Relaxed crystal structures

BiTh2O2 (I4/mmm), relaxed in HSE06:
{"group": "I4/mmm", "cell": {"a": 4.086, "c": 12.503}, "sites": [["Th", "4e", 0, 0, 0.3515], ["Bi", "2a", 0, 0, 0], ["O", "4d", 0, 0.5, 0.25]]}
